Relaxed structures: Te2SeSO8

A uniaxial stress strained Te2SeSO8 along [100]. Positive strain is tensile. Indices refer to the conventional cell of the ordered crystal (Cm). The atoms and the rest of the lattice relaxed, so that the only stress is the imposed one.

Te2SeSO8 (Cm), -0.8% uniaxial strain along [100], relaxed in HSE06 (VASP):
{"group": "Cm", "cell": {"a": 13.043, "b": 6.64, "c": 4.519, "beta": 108.09}, "sites": [["O", "2a", 0.047, 0.5, 0.1714], ["O", "2a", 0.2505, 0.5, 0.2918], ["O", "2a", 0.2519, 0, 0.3283], ["O", "2a", 0.4528, 0, 0.5864], ["O", "4b", 0.1128, 0.1881, 0.8574], ["O", "4b", 0.3916, 0.3227, 0.1513], ["S", "2a", 0.3704, 0.5, 0.3468], ["Se", "2a", 0.1194, 0, 0.1216], ["Te", "2a", 0.1106, 0.5, 0.8489], ["Te", "2a", 0.3886, 0, 0.1525]]}

Te2SeSO8 (Cm), -0.8% uniaxial strain along [100], relaxed in PBEsol (VASP):
{"group": "Cm", "cell": {"a": 12.933, "b": 6.691, "c": 4.337, "beta": 107.54}, "sites": [["O", "2a", 0.0502, 0.5, 0.1966], ["O", "2a", 0.2498, 0, 0.3459], ["O", "2a", 0.253, 0.5, 0.3154], ["O", "2a", 0.4496, 0, 0.606], ["O", "4b", 0.113, 0.1875, 0.8394], ["O", "4b", 0.3912, 0.3231, 0.1328], ["S", "2a", 0.3739, 0.5, 0.3511], ["Se", "2a", 0.1159, 0, 0.1202], ["Te", "2a", 0.1127, 0.5, 0.8426], ["Te", "2a", 0.3864, 0, 0.1429]]}

Te2SeSO8 (Cm), -0.8% uniaxial strain along [100], relaxed in r2SCAN (VASP):
{"group": "Cm", "cell": {"a": 12.923, "b": 6.662, "c": 4.436, "beta": 108.09}, "sites": [["O", "2a", 0.0483, 0.5, 0.1787], ["O", "2a", 0.2503, 0, 0.34], ["O", "2a", 0.2527, 0.5, 0.3113], ["O", "2a", 0.4516, 0, 0.591], ["O", "4b", 0.1129, 0.1875, 0.8482], ["O", "4b", 0.3912, 0.3229, 0.1423], ["S", "2a", 0.3734, 0.5, 0.3523], ["Se", "2a", 0.1165, 0, 0.1202], ["Te", "2a", 0.1125, 0.5, 0.8459], ["Te", "2a", 0.3865, 0, 0.1448]]}

Te2SeSO8 (Cm), -1.6% uniaxial strain along [100], relaxed in HSE06 (VASP):
{"group": "Cm", "cell": {"a": 12.937, "b": 6.641, "c": 4.517, "beta": 107.98}, "sites": [["O", "2a", 0.0471, 0.5, 0.1709], ["O", "2a", 0.2506, 0.5, 0.2942], ["O", "2a", 0.2508, 0, 0.3306], ["O", "2a", 0.4526, 0, 0.5866], ["O", "4b", 0.1131, 0.1881, 0.8562], ["O", "4b", 0.3921, 0.3227, 0.1514], ["S", "2a", 0.3713, 0.5, 0.3477], ["Se", "2a", 0.1179, 0, 0.1192], ["Te", "2a", 0.1112, 0.5, 0.8482], ["Te", "2a", 0.3881, 0, 0.1524]]}

Te2SeSO8 (Cm), -1.6% uniaxial strain along [100], relaxed in PBEsol (VASP):
{"group": "Cm", "cell": {"a": 12.829, "b": 6.693, "c": 4.335, "beta": 107.45}, "sites": [["O", "2a", 0.0503, 0.5, 0.1963], ["O", "2a", 0.2488, 0, 0.348], ["O", "2a", 0.2533, 0.5, 0.3185], ["O", "2a", 0.4493, 0, 0.606], ["O", "4b", 0.1133, 0.1875, 0.8382], ["O", "4b", 0.3917, 0.3231, 0.1327], ["S", "2a", 0.3748, 0.5, 0.352], ["Se", "2a", 0.1144, 0, 0.1177], ["Te", "2a", 0.1134, 0.5, 0.842], ["Te", "2a", 0.3857, 0, 0.1427]]}

Te2SeSO8 (Cm), -1.6% uniaxial strain along [100], relaxed in r2SCAN (VASP):
{"group": "Cm", "cell": {"a": 12.819, "b": 6.664, "c": 4.434, "beta": 107.99}, "sites": [["O", "2a", 0.0483, 0.5, 0.1781], ["O", "2a", 0.2493, 0, 0.3422], ["O", "2a", 0.2528, 0.5, 0.314], ["O", "2a", 0.4515, 0, 0.591], ["O", "4b", 0.1133, 0.1876, 0.8472], ["O", "4b", 0.3916, 0.3228, 0.1424], ["S", "2a", 0.3743, 0.5, 0.3532], ["Se", "2a", 0.1151, 0, 0.1179], ["Te", "2a", 0.1132, 0.5, 0.8451], ["Te", "2a", 0.3858, 0, 0.1446]]}

Te2SeSO8 (Cm), -2.4% uniaxial strain along [100], relaxed in HSE06 (VASP):
{"group": "Cm", "cell": {"a": 12.832, "b": 6.643, "c": 4.518, "beta": 107.89}, "sites": [["O", "2a", 0.0471, 0.5, 0.1703], ["O", "2a", 0.2497, 0, 0.3328], ["O", "2a", 0.2508, 0.5, 0.2968], ["O", "2a", 0.4524, 0, 0.5865], ["O", "4b", 0.1134, 0.1882, 0.8551], ["O", "4b", 0.3927, 0.3227, 0.1516], ["S", "2a", 0.3722, 0.5, 0.3487], ["Se", "2a", 0.1164, 0, 0.1167], ["Te", "2a", 0.1119, 0.5, 0.8476], ["Te", "2a", 0.3874, 0, 0.1524]]}

Te2SeSO8 (Cm), -2.4% uniaxial strain along [100], relaxed in PBEsol (VASP):
{"group": "Cm", "cell": {"a": 12.725, "b": 6.695, "c": 4.334, "beta": 107.37}, "sites": [["O", "2a", 0.0505, 0.5, 0.196], ["O", "2a", 0.2477, 0, 0.3501], ["O", "2a", 0.2536, 0.5, 0.3219], ["O", "2a", 0.4491, 0, 0.606], ["O", "4b", 0.1137, 0.1876, 0.8372], ["O", "4b", 0.392, 0.3231, 0.1325], ["S", "2a", 0.3758, 0.5, 0.3529], ["Se", "2a", 0.113, 0, 0.1151], ["Te", "2a", 0.1141, 0.5, 0.8415], ["Te", "2a", 0.385, 0, 0.1424]]}

Te2SeSO8 (Cm), -2.4% uniaxial strain along [100], relaxed in r2SCAN (VASP):
{"group": "Cm", "cell": {"a": 12.715, "b": 6.666, "c": 4.435, "beta": 107.89}, "sites": [["O", "2a", 0.0484, 0.5, 0.1776], ["O", "2a", 0.2483, 0, 0.3441], ["O", "2a", 0.253, 0.5, 0.3168], ["O", "2a", 0.4513, 0, 0.5909], ["O", "4b", 0.1137, 0.1877, 0.8462], ["O", "4b", 0.392, 0.3228, 0.1425], ["S", "2a", 0.3751, 0.5, 0.3541], ["Se", "2a", 0.1136, 0, 0.1152], ["Te", "2a", 0.1138, 0.5, 0.8446], ["Te", "2a", 0.3851, 0, 0.1445]]}

Te2SeSO8 (Cm), -2.4% uniaxial strain along [100], other dimensions held, relaxed in HSE06 (VASP):
{"group": "Cm", "cell": {"a": 12.832, "b": 6.638, "c": 4.507, "beta": 107.8}, "sites": [["O", "2a", 0.0472, 0.5, 0.1708], ["O", "2a", 0.2497, 0, 0.3333], ["O", "2a", 0.2507, 0.5, 0.297], ["O", "2a", 0.4523, 0, 0.5869], ["O", "4b", 0.1134, 0.1881, 0.8548], ["O", "4b", 0.3927, 0.3227, 0.1514], ["S", "2a", 0.3721, 0.5, 0.349], ["Se", "2a", 0.1165, 0, 0.1173], ["Te", "2a", 0.1119, 0.5, 0.8468], ["Te", "2a", 0.3874, 0, 0.1519]]}

Te2SeSO8 (Cm), -2.4% uniaxial strain along [100], other dimensions held, relaxed in PBEsol (VASP):
{"group": "Cm", "cell": {"a": 12.725, "b": 6.69, "c": 4.329, "beta": 107.24}, "sites": [["O", "2a", 0.0504, 0.5, 0.1958], ["O", "2a", 0.2476, 0, 0.3505], ["O", "2a", 0.2534, 0.5, 0.3212], ["O", "2a", 0.449, 0, 0.6062], ["O", "4b", 0.1138, 0.1875, 0.8373], ["O", "4b", 0.3921, 0.323, 0.1326], ["S", "2a", 0.3756, 0.5, 0.353], ["Se", "2a", 0.113, 0, 0.1158], ["Te", "2a", 0.114, 0.5, 0.8405], ["Te", "2a", 0.385, 0, 0.1423]]}

Te2SeSO8 (Cm), -2.4% uniaxial strain along [100], other dimensions held, relaxed in r2SCAN (VASP):
{"group": "Cm", "cell": {"a": 12.715, "b": 6.66, "c": 4.426, "beta": 107.82}, "sites": [["O", "2a", 0.0484, 0.5, 0.178], ["O", "2a", 0.2482, 0, 0.3447], ["O", "2a", 0.253, 0.5, 0.3171], ["O", "2a", 0.4512, 0, 0.5914], ["O", "4b", 0.1137, 0.1876, 0.8458], ["O", "4b", 0.392, 0.3228, 0.1422], ["S", "2a", 0.3751, 0.5, 0.3543], ["Se", "2a", 0.1137, 0, 0.1157], ["Te", "2a", 0.1138, 0.5, 0.8438], ["Te", "2a", 0.3851, 0, 0.1442]]}
